Relaxed structures from a DFT study of SiH2(NHtBu)2 adsorbed on Mo(110), with half a layer of O in threefold hollows (2×1)

They can include metastable forms and reference structures, such as a clean host or a free molecule. Learned potentials proposed many of the starting structures, and made any amorphous part.

A slab (C8H22Mo104N2O13Si), relaxed in r2SCAN+rVV10 with the first 52 atoms held:
150
Lattice="13.7045 0 0 -5.4097 13.2607 0 0 0 32" pbc="T T F"
Mo 2.164 0.51 5
Mo 9.016 0.51 5
Mo -0.361 1.53 5
Mo 6.492 1.53 5
Mo 3.967 2.55 5
Mo 10.819 2.55 5
Mo 1.443 3.57 5
Mo 8.295 3.57 5
Mo -1.082 4.59 5
Mo 5.77 4.59 5
Mo 3.246 5.61 5
Mo 10.098 5.61 5
Mo 0.721 6.63 5
Mo 7.574 6.63 5
Mo -1.803 7.65 5
Mo 5.049 7.65 5
Mo 2.525 8.671 5
Mo 9.377 8.671 5
Mo 0 9.691 5
Mo 6.852 9.691 5
Mo -2.525 10.711 5
Mo 4.328 10.711 5
Mo 1.803 11.731 5
Mo 8.655 11.731 5
Mo -0.721 12.751 5
Mo 6.131 12.751 5
Mo 0 0 7.223
Mo 6.852 0 7.223
Mo 4.328 1.02 7.223
Mo 11.18 1.02 7.223
Mo 1.803 2.04 7.223
Mo 8.655 2.04 7.223
Mo -0.721 3.06 7.223
Mo 6.131 3.06 7.223
Mo 3.606 4.08 7.223
Mo 10.459 4.08 7.223
Mo 1.082 5.1 7.223
Mo 7.934 5.1 7.223
Mo -1.443 6.12 7.223
Mo 5.41 6.12 7.223
Mo 2.885 7.14 7.223
Mo 9.737 7.14 7.223
Mo 0.361 8.161 7.223
Mo 7.213 8.161 7.223
Mo -2.164 9.181 7.223
Mo 4.688 9.181 7.223
Mo 2.164 10.201 7.223
Mo 9.016 10.201 7.223
Mo -0.361 11.221 7.223
Mo 6.492 11.221 7.223
Mo -2.885 12.241 7.223
Mo 3.967 12.241 7.223
Mo 2.19 0.514 9.426
Mo -0.333 1.53 9.423
Mo 10.848 2.547 9.422
Mo 8.32 3.577 9.426
Mo 5.794 4.599 9.431
Mo 3.268 5.616 9.432
Mo 0.739 6.633 9.438
Mo 9.396 8.672 9.431
Mo 6.872 9.692 9.429
Mo 4.349 10.715 9.43
Mo 1.827 11.736 9.431
Mo -0.694 12.755 9.431
Mo 9.028 0.511 9.481
Mo 6.505 1.534 9.482
Mo 3.981 2.553 9.482
Mo 1.457 3.572 9.483
Mo -1.066 4.589 9.489
Mo 10.121 5.6 9.494
Mo 7.601 6.632 9.496
Mo -1.785 7.646 9.452
Mo 5.062 7.651 9.488
Mo 2.535 8.67 9.483
Mo 0.007 9.687 9.486
Mo -2.513 10.714 9.476
Mo 8.666 11.731 9.478
Mo 6.143 12.748 9.482
Mo 0.134 0.026 11.628
Mo 11.311 1.042 11.623
Mo 8.793 2.07 11.626
Mo 6.273 3.094 11.632
Mo 3.748 4.111 11.634
Mo 1.214 5.133 11.638
Mo 7.346 8.191 11.64
Mo 4.82 9.211 11.636
Mo 2.303 10.236 11.633
Mo -0.221 11.262 11.632
Mo -2.744 12.282 11.623
Mo 6.82 0.015 11.697
Mo 4.299 1.036 11.694
Mo 1.772 2.04 11.689
Mo -0.755 3.05 11.677
Mo 10.42 4.09 11.68
Mo 7.912 5.111 11.696
Mo 5.381 6.127 11.699
Mo -1.291 6.177 11.695
Mo 2.856 7.15 11.693
Mo 9.84 7.21 11.683
Mo 0.334 8.184 11.689
Mo -2.184 9.213 11.678
Mo 8.975 10.231 11.676
Mo 6.448 11.225 11.697
Mo 3.929 12.248 11.696
O 8.478 0.461 12.814
O 5.955 1.485 12.815
O 3.427 2.503 12.812
O 0.901 3.496 12.8
O -1.644 4.449 12.825
O 7.027 6.567 12.834
O 4.513 7.599 12.82
O 1.984 8.616 12.819
O -0.548 9.651 12.817
O -3.091 10.69 12.806
O 8.103 11.684 12.813
O 5.59 12.7 12.812
O 9.545 5.511 12.862
H -3.227 8.148 13.233
H 1.079 6.051 14.18
H -1.823 5.68 14.335
N -1.558 6.649 14.52
H 7.385 8.743 14.483
Si -2.942 7.673 14.713
H 0.494 8.423 14.793
H 0.207 4.678 14.887
H 8.965 6.239 14.904
C 0.608 5.67 15.098
H 8.682 9.713 15.208
H -2.591 8.965 15.32
H 6.717 6.55 15.441
N 9.351 7.04 15.39
C 7.856 9.031 15.428
C -0.47 6.635 15.566
C 0.133 8.024 15.74
H 1.392 5.579 15.852
H 7.116 9.581 16.014
C 8.334 7.783 16.178
H -0.577 8.734 16.165
C 7.157 6.838 16.399
H 0.981 7.956 16.424
H -1.496 5.149 16.778
H 7.482 5.938 16.927
C -1.055 6.142 16.893
H 6.386 7.328 16.995
H -1.833 6.819 17.255
H 9.801 8.851 17.382
C 8.946 8.185 17.52
H -0.274 6.086 17.654
H 9.28 7.299 18.063
H 8.21 8.712 18.13

A slab (C8H22Mo104N2O13Si), relaxed in r2SCAN+rVV10 with the first 52 atoms held:
150
Lattice="13.7045 0 0 -5.4097 13.2607 0 0 0 32" pbc="T T F"
Mo 2.164 0.51 5
Mo 9.016 0.51 5
Mo -0.361 1.53 5
Mo 6.492 1.53 5
Mo 3.967 2.55 5
Mo 10.819 2.55 5
Mo 1.443 3.57 5
Mo 8.295 3.57 5
Mo -1.082 4.59 5
Mo 5.77 4.59 5
Mo 3.246 5.61 5
Mo 10.098 5.61 5
Mo 0.721 6.63 5
Mo 7.574 6.63 5
Mo -1.803 7.65 5
Mo 5.049 7.65 5
Mo 2.525 8.671 5
Mo 9.377 8.671 5
Mo 0 9.691 5
Mo 6.852 9.691 5
Mo -2.525 10.711 5
Mo 4.328 10.711 5
Mo 1.803 11.731 5
Mo 8.655 11.731 5
Mo -0.721 12.751 5
Mo 6.131 12.751 5
Mo 0 0 7.223
Mo 6.852 0 7.223
Mo 4.328 1.02 7.223
Mo 11.18 1.02 7.223
Mo 1.803 2.04 7.223
Mo 8.655 2.04 7.223
Mo -0.721 3.06 7.223
Mo 6.131 3.06 7.223
Mo 3.606 4.08 7.223
Mo 10.459 4.08 7.223
Mo 1.082 5.1 7.223
Mo 7.934 5.1 7.223
Mo -1.443 6.12 7.223
Mo 5.41 6.12 7.223
Mo 2.885 7.14 7.223
Mo 9.737 7.14 7.223
Mo 0.361 8.161 7.223
Mo 7.213 8.161 7.223
Mo -2.164 9.181 7.223
Mo 4.688 9.181 7.223
Mo 2.164 10.201 7.223
Mo 9.016 10.201 7.223
Mo -0.361 11.221 7.223
Mo 6.492 11.221 7.223
Mo -2.885 12.241 7.223
Mo 3.967 12.241 7.223
Mo 2.183 0.511 9.431
Mo -0.341 1.531 9.43
Mo 10.841 2.554 9.43
Mo 8.319 3.575 9.431
Mo 5.797 4.595 9.431
Mo 3.272 5.614 9.426
Mo 0.749 6.63 9.422
Mo -1.775 7.647 9.421
Mo 9.401 8.677 9.426
Mo 6.876 9.699 9.43
Mo 4.35 10.716 9.432
Mo 1.82 11.733 9.439
Mo 9.027 0.509 9.483
Mo 6.498 1.526 9.486
Mo 3.978 2.553 9.476
Mo 1.453 3.57 9.478
Mo -1.07 4.587 9.482
Mo 10.11 5.612 9.481
Mo 7.587 6.635 9.481
Mo 5.063 7.653 9.482
Mo 2.539 8.672 9.483
Mo 0.015 9.689 9.489
Mo -2.501 10.7 9.493
Mo 8.682 11.731 9.495
Mo -0.703 12.746 9.453
Mo 6.144 12.751 9.488
Mo 0.133 0.03 11.64
Mo 11.311 1.051 11.636
Mo 8.795 2.075 11.633
Mo 6.271 3.101 11.632
Mo 3.747 4.122 11.623
Mo 1.216 5.126 11.628
Mo -1.311 6.142 11.623
Mo 9.875 7.169 11.626
Mo 7.354 8.194 11.631
Mo 4.83 9.211 11.634
Mo 2.296 10.233 11.638
Mo 6.825 0.023 11.691
Mo 4.307 1.052 11.678
Mo 1.762 2.07 11.675
Mo -0.765 3.064 11.697
Mo 10.42 4.088 11.696
Mo 7.901 5.114 11.697
Mo 5.381 6.136 11.694
Mo 2.854 7.14 11.689
Mo 0.327 8.15 11.676
Mo -2.203 9.19 11.679
Mo 8.994 10.211 11.696
Mo 6.462 11.227 11.699
Mo -0.21 11.277 11.696
Mo 3.938 12.249 11.694
Mo -2.784 12.311 11.683
O 8.476 0.456 12.819
O 5.943 1.49 12.818
O 3.401 2.529 12.806
O 0.89 3.523 12.813
O -1.623 4.539 12.812
O 9.56 5.561 12.813
O 7.037 6.585 12.815
O 4.509 7.604 12.812
O 1.983 8.596 12.8
O -0.563 9.547 12.824
O 8.109 11.666 12.834
O 5.595 12.7 12.82
O -3.078 10.61 12.862
H -2.156 13.248 13.233
H 2.131 11.11 14.206
H -0.766 10.774 14.332
H 0.125 0.559 14.469
N -0.5 11.742 14.524
Si -1.883 12.767 14.713
H 6.991 0.225 14.798
H 1.24 9.752 14.915
H -3.687 11.339 14.893
C 1.65 10.741 15.123
H 1.424 1.541 15.177
H 3.878 0.796 15.324
C 0.602 0.858 15.408
H 7.776 11.63 15.444
N -3.3 12.137 15.384
C 0.58 11.722 15.578
C 1.198 13.104 15.744
H 2.427 10.645 15.883
H -0.136 1.41 15.994
H 5.9 0.569 16.146
C -4.319 12.881 16.168
C 8.216 11.929 16.398
H 2.033 13.035 16.443
H -0.476 10.258 16.793
H 8.547 11.036 16.932
C -0.021 11.245 16.904
H 7.442 12.418 16.991
H -0.791 11.935 17.257
H 2.552 0.707 17.36
C 1.701 0.037 17.506
H 0.755 11.183 17.67
H 0.963 0.564 18.112
H -3.368 12.419 18.056

A slab (C8H22Mo104N2O13Si), relaxed in r2SCAN+rVV10 with the first 52 atoms held:
150
Lattice="13.7045 0 0 -5.4097 13.2607 0 0 0 32" pbc="T T F"
Mo 2.164 0.51 5
Mo 9.016 0.51 5
Mo -0.361 1.53 5
Mo 6.492 1.53 5
Mo 3.967 2.55 5
Mo 10.819 2.55 5
Mo 1.443 3.57 5
Mo 8.295 3.57 5
Mo -1.082 4.59 5
Mo 5.77 4.59 5
Mo 3.246 5.61 5
Mo 10.098 5.61 5
Mo 0.721 6.63 5
Mo 7.574 6.63 5
Mo -1.803 7.65 5
Mo 5.049 7.65 5
Mo 2.525 8.671 5
Mo 9.377 8.671 5
Mo 0 9.691 5
Mo 6.852 9.691 5
Mo -2.525 10.711 5
Mo 4.328 10.711 5
Mo 1.803 11.731 5
Mo 8.655 11.731 5
Mo -0.721 12.751 5
Mo 6.131 12.751 5
Mo 0 0 7.223
Mo 6.852 0 7.223
Mo 4.328 1.02 7.223
Mo 11.18 1.02 7.223
Mo 1.803 2.04 7.223
Mo 8.655 2.04 7.223
Mo -0.721 3.06 7.223
Mo 6.131 3.06 7.223
Mo 3.606 4.08 7.223
Mo 10.459 4.08 7.223
Mo 1.082 5.1 7.223
Mo 7.934 5.1 7.223
Mo -1.443 6.12 7.223
Mo 5.41 6.12 7.223
Mo 2.885 7.14 7.223
Mo 9.737 7.14 7.223
Mo 0.361 8.161 7.223
Mo 7.213 8.161 7.223
Mo -2.164 9.181 7.223
Mo 4.688 9.181 7.223
Mo 2.164 10.201 7.223
Mo 9.016 10.201 7.223
Mo -0.361 11.221 7.223
Mo 6.492 11.221 7.223
Mo -2.885 12.241 7.223
Mo 3.967 12.241 7.223
Mo 2.191 0.516 9.43
Mo -0.329 1.524 9.421
Mo 10.844 2.554 9.426
Mo 8.316 3.578 9.429
Mo 5.793 4.599 9.431
Mo 3.271 5.618 9.429
Mo 0.733 6.629 9.44
Mo -1.784 7.649 9.439
Mo 9.399 8.67 9.434
Mo 6.875 9.696 9.431
Mo 4.35 10.715 9.432
Mo 1.828 11.737 9.43
Mo -0.696 12.754 9.433
Mo 9.029 0.513 9.482
Mo 6.504 1.533 9.483
Mo 3.981 2.553 9.485
Mo 1.459 3.57 9.481
Mo -1.069 4.577 9.474
Mo 10.123 5.611 9.498
Mo 7.591 6.633 9.492
Mo 5.062 7.652 9.486
Mo 2.533 8.669 9.484
Mo 0.01 9.69 9.484
Mo -2.514 10.71 9.482
Mo 8.668 11.726 9.483
Mo 6.143 12.751 9.483
Mo 0.137 0.032 11.629
Mo 11.316 1.041 11.621
Mo 8.791 2.069 11.629
Mo 6.268 3.092 11.635
Mo 3.741 4.113 11.635
Mo 1.224 5.124 11.619
Mo 7.342 8.193 11.634
Mo 4.825 9.21 11.637
Mo 2.3 10.242 11.632
Mo -0.216 11.26 11.631
Mo -2.753 12.284 11.631
Mo 6.819 0.012 11.697
Mo 4.292 1.031 11.7
Mo 1.769 2.049 11.696
Mo -0.756 3.065 11.674
Mo 10.425 4.085 11.688
Mo 7.895 5.106 11.696
Mo 5.376 6.13 11.701
Mo -1.324 6.195 11.71
Mo 2.854 7.151 11.694
Mo 9.875 7.175 11.658
Mo 0.338 8.189 11.679
Mo -2.199 9.203 11.68
Mo 8.979 10.21 11.696
Mo 6.457 11.228 11.696
Mo 3.932 12.25 11.698
O 8.477 0.46 12.815
O 5.954 1.482 12.816
O 3.429 2.506 12.816
O 0.897 3.52 12.806
O -1.64 4.45 12.821
O 9.538 5.537 12.823
O 7.037 6.585 12.821
O 4.507 7.6 12.821
O 1.982 8.628 12.811
O -0.56 9.638 12.824
O -3.058 10.681 12.807
O 8.116 11.684 12.812
O 5.592 12.699 12.813
H -0.944 6.872 13.502
H 1.548 6.419 14.335
H 8.561 9.056 14.409
H -2.143 8.989 14.592
H 11.098 5.519 14.868
Si -1.729 6.688 14.861
N -2.635 8.146 14.876
H 0.418 8.652 14.91
H -4.133 10.391 14.987
H 8.844 6.718 15.347
C 9.056 9.479 15.292
C 1.828 6.318 15.389
H 2.811 6.779 15.517
H 1.908 5.251 15.611
C 10.022 8.46 15.888
N -0.541 6.356 16.038
C 0.679 8.475 15.956
H 8.283 9.742 16.017
H 1.647 8.95 16.124
C 9.255 7.19 16.242
H -0.527 5.377 16.302
C 0.772 6.987 16.275
H -0.063 8.961 16.592
H 9.886 6.464 16.762
H 8.43 7.444 16.909
H -2.48 9.961 16.895
C -3.027 9.048 17.141
H -2.329 8.332 17.579
C 1.136 6.792 17.747
H -3.784 9.299 17.888
H 1.179 5.729 17.997
H 2.114 7.228 17.96
H 0.393 7.267 18.389

A slab (C8H22Mo104N2O13Si), relaxed in r2SCAN+rVV10 with the first 52 atoms held:
150
Lattice="13.7045 0 0 -5.4097 13.2607 0 0 0 32" pbc="T T F"
Mo 2.164 0.51 5
Mo 9.016 0.51 5
Mo -0.361 1.53 5
Mo 6.492 1.53 5
Mo 3.967 2.55 5
Mo 10.819 2.55 5
Mo 1.443 3.57 5
Mo 8.295 3.57 5
Mo -1.082 4.59 5
Mo 5.77 4.59 5
Mo 3.246 5.61 5
Mo 10.098 5.61 5
Mo 0.721 6.63 5
Mo 7.574 6.63 5
Mo -1.803 7.65 5
Mo 5.049 7.65 5
Mo 2.525 8.671 5
Mo 9.377 8.671 5
Mo 0 9.691 5
Mo 6.852 9.691 5
Mo -2.525 10.711 5
Mo 4.328 10.711 5
Mo 1.803 11.731 5
Mo 8.655 11.731 5
Mo -0.721 12.751 5
Mo 6.131 12.751 5
Mo 0 0 7.223
Mo 6.852 0 7.223
Mo 4.328 1.02 7.223
Mo 11.18 1.02 7.223
Mo 1.803 2.04 7.223
Mo 8.655 2.04 7.223
Mo -0.721 3.06 7.223
Mo 6.131 3.06 7.223
Mo 3.606 4.08 7.223
Mo 10.459 4.08 7.223
Mo 1.082 5.1 7.223
Mo 7.934 5.1 7.223
Mo -1.443 6.12 7.223
Mo 5.41 6.12 7.223
Mo 2.885 7.14 7.223
Mo 9.737 7.14 7.223
Mo 0.361 8.161 7.223
Mo 7.213 8.161 7.223
Mo -2.164 9.181 7.223
Mo 4.688 9.181 7.223
Mo 2.164 10.201 7.223
Mo 9.016 10.201 7.223
Mo -0.361 11.221 7.223
Mo 6.492 11.221 7.223
Mo -2.885 12.241 7.223
Mo 3.967 12.241 7.223
Mo 2.188 0.511 9.428
Mo -0.333 1.528 9.425
Mo 10.85 2.555 9.435
Mo 8.323 3.577 9.429
Mo 5.789 4.595 9.424
Mo 3.269 5.611 9.428
Mo 0.739 6.63 9.43
Mo -1.788 7.648 9.445
Mo 9.394 8.674 9.433
Mo 6.872 9.693 9.434
Mo 4.352 10.716 9.43
Mo 1.831 11.735 9.434
Mo -0.694 12.755 9.431
Mo 9.03 0.516 9.479
Mo 6.508 1.532 9.481
Mo 3.98 2.549 9.482
Mo 1.456 3.571 9.479
Mo -1.076 4.585 9.508
Mo 10.124 5.609 9.498
Mo 7.584 6.632 9.479
Mo 5.059 7.649 9.482
Mo 2.536 8.671 9.479
Mo 0.012 9.692 9.482
Mo -2.515 10.713 9.48
Mo 8.669 11.729 9.486
Mo 6.145 12.749 9.486
Mo 0.132 0.019 11.638
Mo 11.321 1.041 11.632
Mo 8.816 2.076 11.638
Mo 6.258 3.09 11.628
Mo 3.761 4.095 11.632
Mo 1.211 5.111 11.612
Mo 9.826 7.17 11.645
Mo 7.351 8.177 11.636
Mo 4.813 9.212 11.638
Mo 2.317 10.238 11.635
Mo -0.217 11.257 11.632
Mo -2.744 12.259 11.626
Mo 6.826 0.014 11.692
Mo 4.301 1.023 11.693
Mo 1.775 2.03 11.686
Mo -0.742 3.062 11.683
Mo 10.424 4.07 11.716
Mo 7.902 5.1 11.681
Mo 5.37 6.121 11.692
Mo -1.261 6.222 11.714
Mo 2.856 7.139 11.683
Mo 0.353 8.209 11.664
Mo -2.187 9.238 11.684
Mo 8.975 10.205 11.703
Mo 6.451 11.22 11.7
Mo 3.936 12.253 11.693
H -2.424 7.516 12.743
O 8.48 0.467 12.812
O 5.957 1.482 12.812
O 3.422 2.487 12.814
O 0.9 3.473 12.812
O 9.505 5.525 12.823
O 7.02 6.559 12.814
O 4.509 7.598 12.812
O 1.98 8.608 12.813
O -0.544 9.654 12.821
O -3.09 10.681 12.829
O 8.11 11.68 12.816
O 5.59 12.693 12.817
O -1.744 4.28 13.16
H -0.659 6.496 13.537
Si -1.282 5.302 14.398
H 2.141 5.909 14.484
H 0.309 3.731 14.795
H 9.603 3.83 14.841
H 10.82 6.879 14.883
H 2.585 4.263 14.972
H 8.515 6.075 15.102
N -0.074 4.534 15.284
C 2.274 5.242 15.345
N 11.195 6.03 15.282
H 0.428 7.212 15.744
C 10.035 3.913 15.84
H 10.981 3.363 15.863
H 3.079 5.651 15.96
C 0.971 5.142 16.144
C 8.914 6.131 16.117
C 10.239 5.38 16.221
H 9.047 7.183 16.386
H 9.359 3.429 16.547
C 0.552 6.537 16.596
H 8.182 5.701 16.802
H 1.465 3.227 17.03
H -0.381 6.515 17.156
H 1.331 6.958 17.234
C 1.181 4.231 17.353
C 10.782 5.468 17.648
H -1.985 4.917 17.733
H 0.264 4.155 17.939
H 10.962 6.508 17.926
H 1.974 4.62 17.995
H 10.068 5.039 18.355

A slab (C8H22Mo104N2O13Si), relaxed in r2SCAN+rVV10 with the first 52 atoms held:
150
Lattice="13.7045 0 0 -5.4097 13.2607 0 0 0 32" pbc="T T F"
Mo 2.164 0.51 5
Mo 9.016 0.51 5
Mo -0.361 1.53 5
Mo 6.492 1.53 5
Mo 3.967 2.55 5
Mo 10.819 2.55 5
Mo 1.443 3.57 5
Mo 8.295 3.57 5
Mo -1.082 4.59 5
Mo 5.77 4.59 5
Mo 3.246 5.61 5
Mo 10.098 5.61 5
Mo 0.721 6.63 5
Mo 7.574 6.63 5
Mo -1.803 7.65 5
Mo 5.049 7.65 5
Mo 2.525 8.671 5
Mo 9.377 8.671 5
Mo 0 9.691 5
Mo 6.852 9.691 5
Mo -2.525 10.711 5
Mo 4.328 10.711 5
Mo 1.803 11.731 5
Mo 8.655 11.731 5
Mo -0.721 12.751 5
Mo 6.131 12.751 5
Mo 0 0 7.223
Mo 6.852 0 7.223
Mo 4.328 1.02 7.223
Mo 11.18 1.02 7.223
Mo 1.803 2.04 7.223
Mo 8.655 2.04 7.223
Mo -0.721 3.06 7.223
Mo 6.131 3.06 7.223
Mo 3.606 4.08 7.223
Mo 10.459 4.08 7.223
Mo 1.082 5.1 7.223
Mo 7.934 5.1 7.223
Mo -1.443 6.12 7.223
Mo 5.41 6.12 7.223
Mo 2.885 7.14 7.223
Mo 9.737 7.14 7.223
Mo 0.361 8.161 7.223
Mo 7.213 8.161 7.223
Mo -2.164 9.181 7.223
Mo 4.688 9.181 7.223
Mo 2.164 10.201 7.223
Mo 9.016 10.201 7.223
Mo -0.361 11.221 7.223
Mo 6.492 11.221 7.223
Mo -2.885 12.241 7.223
Mo 3.967 12.241 7.223
Mo 2.19 0.514 9.431
Mo -0.341 1.535 9.425
Mo 10.839 2.551 9.435
Mo 8.32 3.572 9.424
Mo 5.792 4.593 9.44
Mo 3.266 5.614 9.433
Mo 0.744 6.631 9.434
Mo -1.78 7.657 9.428
Mo 9.401 8.675 9.432
Mo 6.876 9.699 9.43
Mo 4.352 10.715 9.428
Mo 1.829 11.728 9.425
Mo -0.693 12.757 9.438
Mo 9.028 0.513 9.484
Mo 6.496 1.526 9.499
Mo 3.98 2.546 9.495
Mo 1.455 3.571 9.48
Mo -1.073 4.59 9.485
Mo 10.106 5.609 9.48
Mo 7.588 6.634 9.479
Mo 5.059 7.654 9.479
Mo 2.539 8.669 9.484
Mo 0.014 9.689 9.486
Mo -2.51 10.714 9.481
Mo 8.672 11.732 9.485
Mo 6.142 12.751 9.483
Mo 0.125 0.032 11.633
Mo 11.335 1.04 11.631
Mo 8.773 2.068 11.642
Mo 6.324 3.112 11.643
Mo 3.715 4.124 11.645
Mo 1.228 5.118 11.637
Mo -1.317 6.152 11.636
Mo 9.883 7.166 11.633
Mo 7.355 8.189 11.635
Mo 4.831 9.2 11.624
Mo 2.301 10.22 11.636
Mo -0.217 11.248 11.638
Mo -2.734 12.268 11.628
Mo 6.831 0.008 11.67
Mo 4.29 0.999 11.729
Mo 1.771 2.052 11.68
Mo -0.759 3.064 11.694
Mo 10.434 4.085 11.687
Mo 7.915 5.109 11.684
Mo 5.389 6.165 11.692
Mo 2.852 7.147 11.701
Mo 0.322 8.16 11.699
Mo -2.194 9.186 11.69
Mo 8.983 10.204 11.692
Mo 6.461 11.225 11.694
Mo 3.93 12.244 11.697
H 5.222 4.414 12.745
O 8.468 0.44 12.818
O 3.384 2.501 12.822
O 0.89 3.502 12.817
O -1.617 4.544 12.814
O 9.555 5.545 12.817
O 7.046 6.585 12.821
O 4.496 7.619 12.83
O 1.981 8.618 12.815
O -0.541 9.631 12.816
O -3.065 10.651 12.81
O 8.12 11.68 12.813
O 5.585 12.69 12.811
O 5.91 1.431 13.043
H 8.129 3.204 14.22
H 3.338 1.312 14.507
H -3.623 12.339 14.596
N 4.017 0.594 14.745
Si 5.63 1.207 14.699
H -1.435 11.141 14.748
H 6.711 5.148 14.905
H 6.602 0.184 15.123
H 8.399 1.827 15.31
C 8.238 2.907 15.271
N 5.807 2.68 15.515
H 1.483 0.53 15.572
C -3.431 12.815 15.559
H 9.133 3.398 15.658
C -1.255 11.599 15.721
H 4.954 3.142 15.799
C -1.933 12.963 15.808
C 6.826 4.849 15.948
H -0.178 11.674 15.877
C 7.01 3.339 16.067
H -3.888 12.195 16.332
H 7.69 5.376 16.359
H 5.94 5.175 16.5
H -1.658 10.934 16.488
C 3.709 0.322 17.191
H 3.239 1.306 17.257
H 4.776 0.44 17.395
C 7.181 2.941 17.536
H 7.32 1.861 17.625
H 8.047 3.438 17.977
H -2.127 12.948 17.971
H 6.296 3.22 18.111

A slab (C8H22Mo104N2O13Si), relaxed in r2SCAN+rVV10 with the first 52 atoms held:
150
Lattice="13.7045 0 0 -5.4097 13.2607 0 0 0 32" pbc="T T F"
Mo 2.164 0.51 5
Mo 9.016 0.51 5
Mo -0.361 1.53 5
Mo 6.492 1.53 5
Mo 3.967 2.55 5
Mo 10.819 2.55 5
Mo 1.443 3.57 5
Mo 8.295 3.57 5
Mo -1.082 4.59 5
Mo 5.77 4.59 5
Mo 3.246 5.61 5
Mo 10.098 5.61 5
Mo 0.721 6.63 5
Mo 7.574 6.63 5
Mo -1.803 7.65 5
Mo 5.049 7.65 5
Mo 2.525 8.671 5
Mo 9.377 8.671 5
Mo 0 9.691 5
Mo 6.852 9.691 5
Mo -2.525 10.711 5
Mo 4.328 10.711 5
Mo 1.803 11.731 5
Mo 8.655 11.731 5
Mo -0.721 12.751 5
Mo 6.131 12.751 5
Mo 0 0 7.223
Mo 6.852 0 7.223
Mo 4.328 1.02 7.223
Mo 11.18 1.02 7.223
Mo 1.803 2.04 7.223
Mo 8.655 2.04 7.223
Mo -0.721 3.06 7.223
Mo 6.131 3.06 7.223
Mo 3.606 4.08 7.223
Mo 10.459 4.08 7.223
Mo 1.082 5.1 7.223
Mo 7.934 5.1 7.223
Mo -1.443 6.12 7.223
Mo 5.41 6.12 7.223
Mo 2.885 7.14 7.223
Mo 9.737 7.14 7.223
Mo 0.361 8.161 7.223
Mo 7.213 8.161 7.223
Mo -2.164 9.181 7.223
Mo 4.688 9.181 7.223
Mo 2.164 10.201 7.223
Mo 9.016 10.201 7.223
Mo -0.361 11.221 7.223
Mo 6.492 11.221 7.223
Mo -2.885 12.241 7.223
Mo 3.967 12.241 7.223
Mo -0.338 1.535 9.427
Mo 10.842 2.553 9.432
Mo 8.321 3.573 9.43
Mo 5.792 4.596 9.424
Mo 3.267 5.62 9.421
Mo 0.747 6.632 9.431
Mo -1.769 7.644 9.411
Mo 9.402 8.669 9.428
Mo 6.874 9.692 9.43
Mo 4.351 10.717 9.435
Mo 1.825 11.739 9.43
Mo 2.194 0.503 9.457
Mo 9.031 0.51 9.486
Mo 6.502 1.534 9.478
Mo 3.979 2.553 9.476
Mo 1.455 3.568 9.479
Mo -1.069 4.588 9.486
Mo 10.111 5.606 9.483
Mo 7.583 6.631 9.485
Mo 5.062 7.656 9.482
Mo 2.534 8.677 9.485
Mo 0.012 9.692 9.475
Mo -2.512 10.715 9.512
Mo 8.677 11.726 9.488
Mo -0.713 12.749 9.452
Mo 6.147 12.752 9.485
Mo 0.138 0.029 11.603
Mo 11.312 1.046 11.639
Mo 8.786 2.073 11.636
Mo 6.272 3.092 11.626
Mo 3.738 4.125 11.617
Mo 1.227 5.139 11.623
Mo -1.311 6.14 11.641
Mo 9.913 7.149 11.622
Mo 7.34 8.19 11.648
Mo -2.142 9.155 11.645
Mo 4.838 9.211 11.64
Mo 2.297 10.238 11.638
Mo -0.22 11.257 11.626
Mo 6.82 0.007 11.691
Mo 4.293 1.041 11.693
Mo 1.767 2.071 11.684
Mo -0.763 3.067 11.699
Mo 10.423 4.091 11.695
Mo 7.901 5.111 11.69
Mo 5.38 6.137 11.686
Mo 2.857 7.153 11.693
Mo 0.346 8.169 11.688
Mo 9.001 10.23 11.67
Mo 6.475 11.226 11.704
Mo 3.932 12.247 11.699
Mo -2.751 12.388 11.815
H 8.819 8.502 12.729
O 8.478 0.459 12.814
O 5.952 1.482 12.81
O 3.431 2.53 12.806
O 0.893 3.534 12.808
O -1.617 4.546 12.82
O 9.537 5.529 12.827
O 6.997 6.554 12.822
O 4.508 7.603 12.817
O 1.996 8.628 12.815
O -0.546 9.615 12.814
O 5.592 12.694 12.817
O 8.099 11.683 12.858
O -3.07 10.498 12.978
H -4.306 12.753 14.267
N -3.315 12.58 14.441
H 2.046 2.066 14.523
H 4.306 0.985 14.586
H 10.179 7.574 14.576
Si -3.112 10.846 14.62
H 7.724 7.891 14.968
H 8.389 10.401 15.197
H -1.806 10.514 15.202
C 1.78 1.544 15.439
N 9.318 10.039 15.369
C 4.034 0.441 15.489
H 0.698 1.384 15.456
H -0.835 12.752 15.501
C 2.529 0.225 15.571
C 10.373 7.822 15.624
H -2.326 8.244 15.703
C 7.93 8.149 16.009
H 10.359 6.889 16.189
C 9.31 8.782 16.157
H 4.37 1.028 16.345
H 2.033 2.2 16.275
H 7.152 8.832 16.362
H 7.867 7.234 16.6
C -3.241 12.854 16.921
H -4.309 12.632 16.983
H -2.69 11.928 17.099
C 9.589 9.099 17.628
H 2.423 0.286 17.725
H -3.124 9.544 17.743
H 8.85 9.804 18.014
H 9.552 8.191 18.234

The free adsorbate (C8H22N2Si), relaxed in r2SCAN+rVV10:
33
C8H22N2Si
Si -0.009 0.403 -1.443
H -0.452 0.283 -2.862
H 0.254 1.838 -1.162
C -1.597 1.739 1.325
C -2.227 0.741 0.35
C -3.027 1.496 -0.718
C -3.157 -0.193 1.117
N -1.165 -0.08 -0.263
H -2.365 2.363 1.788
H -1.059 1.208 2.111
H -0.894 2.396 0.811
H -3.474 0.794 -1.426
H -3.826 2.089 -0.267
H -2.38 2.176 -1.276
H -3.946 0.372 1.617
H -2.6 -0.749 1.875
H -3.632 -0.908 0.44
H -1.408 -1.061 -0.279
C 3.668 -1.184 -0.831
C 2.274 -0.898 -0.276
C 2.332 0.304 0.663
C 1.762 -2.124 0.491
N 1.383 -0.586 -1.401
H 3.641 -2.033 -1.52
H 4.049 -0.316 -1.371
H 4.364 -1.429 -0.027
H 2.705 1.186 0.14
H 1.341 0.533 1.064
H 2.993 0.093 1.505
H 1.687 -2.986 -0.177
H 0.773 -1.92 0.903
H 2.434 -2.386 1.312
H 1.557 -1.16 -2.213
